Relaxed crystal structures

Hf2Mn3Co (P63/mmc), relaxed in r2SCAN:
{"group": "P6_3/mmc", "cell": {"a": 5.171, "c": 7.988}, "sites": [["Hf", "4f", "1/3", "2/3", 0.0621], ["Co", "2a", 0, 0, 0], ["Mn", "6h", 0.834, 0.668, 0.25]]}

Sc2Mn3Co (C2/m), relaxed in r2SCAN:
{"group": "C2/m", "cell": {"a": 8.534, "b": 5.225, "c": 5.095, "beta": 125.23}, "sites": [["Sc", "4i", 0.3732, 0, 0.6214], ["Mn", "2a", 0, 0, 0], ["Mn", "4e", 0.25, 0.25, 0], ["Co", "2c", 0, 0, 0.5]]}

ScHfMn3Co (Cm), relaxed in r2SCAN:
{"group": "Cm", "cell": {"a": 8.5, "b": 5.146, "c": 5.052, "beta": 125.06}, "sites": [["Sc", "2a", 0.3735, 0, 0.622], ["Hf", "2a", 0.6282, 0, 0.3781], ["Mn", "2a", 0.0006, 0, -0.0001], ["Mn", "4b", 0.2507, 0.2497, -0.0013], ["Co", "2a", -0.0002, 0, 0.4985]]}

MnCo3 (Pm-3m), relaxed in PBEsol:
{"group": "Pm-3m", "cell": {"a": 3.438}, "sites": [["Mn", "1a", 0, 0, 0], ["Co", "3c", 0, 0.5, 0.5]]}

Y2CrCo3 (R-3m), relaxed in PBEsol:
{"group": "R-3m", "cell": {"a": 5.192, "c": 11.363}, "sites": [["Y", "6c", 0, 0, 0.3728], ["Co", "9d", 0.5, 0, 0.5], ["Cr", "3a", 0, 0, 0]]}

ScZrMn3Co (Cm), relaxed in r2SCAN:
{"group": "Cm", "cell": {"a": 8.873, "b": 5.005, "c": 5.084, "beta": 125.12}, "sites": [["Sc", "2a", 0.3735, 0, 0.622], ["Zr", "2a", 0.6247, 0, 0.3789], ["Mn", "2a", -0.0014, 0, -0.0016], ["Mn", "4b", 0.2486, 0.2499, -0.0006], ["Co", "2a", -0.0013, 0, 0.4993]]}

Y8CrCo15 (R-3m), relaxed in r2SCAN:
{"group": "R-3m", "cell": {"a": 10.335, "c": 12.202}, "sites": [["Cr", "3a", 0, 0, 0], ["Co", "9e", 0.5, 0, 0], ["Co", "18h", 0.0837, -0.0837, 0.1709], ["Co", "18g", 0.2507, 0, 0.5], ["Y", "6c", 0, 0, 0.3759], ["Y", "18h", 0.8325, 0.1675, 0.0396]]}

Zr8CrCo15 (R-3m), relaxed in r2SCAN:
{"group": "R-3m", "cell": {"a": 9.854, "c": 12.068}, "sites": [["Cr", "3a", 0, 0, 0], ["Co", "9e", 0.5, 0, 0], ["Co", "18h", 0.0845, -0.0845, 0.1674], ["Co", "18g", 0.25, 0, 0.5], ["Zr", "6c", 0, 0, 0.3754], ["Zr", "18h", 0.8322, 0.1678, 0.0416]]}

Sc8CrCo15 (R-3m), relaxed in r2SCAN:
{"group": "R-3m", "cell": {"a": 9.754, "c": 12.131}, "sites": [["Cr", "3a", 0, 0, 0], ["Co", "9e", 0.5, 0, 0], ["Co", "18h", 0.0839, -0.0839, 0.1699], ["Co", "18g", 0.2516, 0, 0.5], ["Sc", "6c", 0, 0, 0.3789], ["Sc", "18h", 0.8319, 0.1681, 0.0416]]}

Sc8CrCo15 (R-3m), no spin, relaxed in r2SCAN:
{"group": "R-3m", "cell": {"a": 9.719, "c": 11.533}, "sites": [["Cr", "3a", 0, 0, 0], ["Co", "9e", 0.5, 0, 0], ["Co", "18h", 0.0859, -0.0859, 0.1603], ["Co", "18g", 0.2501, 0, 0.5], ["Sc", "6c", 0, 0, 0.3732], ["Sc", "18h", 0.8303, 0.1697, 0.0411]]}

ScZrMn3Co (P63mc), relaxed in r2SCAN:
{"group": "P6_3mc", "cell": {"a": 5.089, "c": 8.315}, "sites": [["Sc", "2b", "1/3", "2/3", 0.063], ["Zr", "2b", "1/3", "2/3", 0.4407], ["Co", "2a", 0, 0, 0.0016], ["Mn", "6c", 0.8341, 0.1659, 0.2513]]}

ScZrMn3Co (Cmc21), relaxed in r2SCAN:
{"group": "Cmc2_1", "cell": {"a": 5.048, "b": 8.841, "c": 8.34}, "sites": [["Sc", "4a", 0, 0.332, 0.063], ["Zr", "4a", 0, 0.3304, 0.4342], ["Mn", "4a", 0, -0.0011, 0.0006], ["Co", "4a", 0, 0.8341, 0.2509], ["Mn", "8b", 0.2575, 0.0846, 0.2496]]}

ScZrMn3Co (Amm2), relaxed in r2SCAN:
{"group": "Amm2", "cell": {"a": 8.232, "b": 5.084, "c": 8.911}, "sites": [["Sc", "4c", 0.1863, 0, 0.332], ["Zr", "4c", 0.3162, 0, 0.6795], ["Mn", "4c", 0.2486, 0, 0.004], ["Co", "2a", 0, 0, 0.8287], ["Co", "2b", 0.5, 0, 0.1734], ["Mn", "4d", 0, 0.2632, 0.081], ["Mn", "4e", 0.5, 0.26, 0.9216]]}
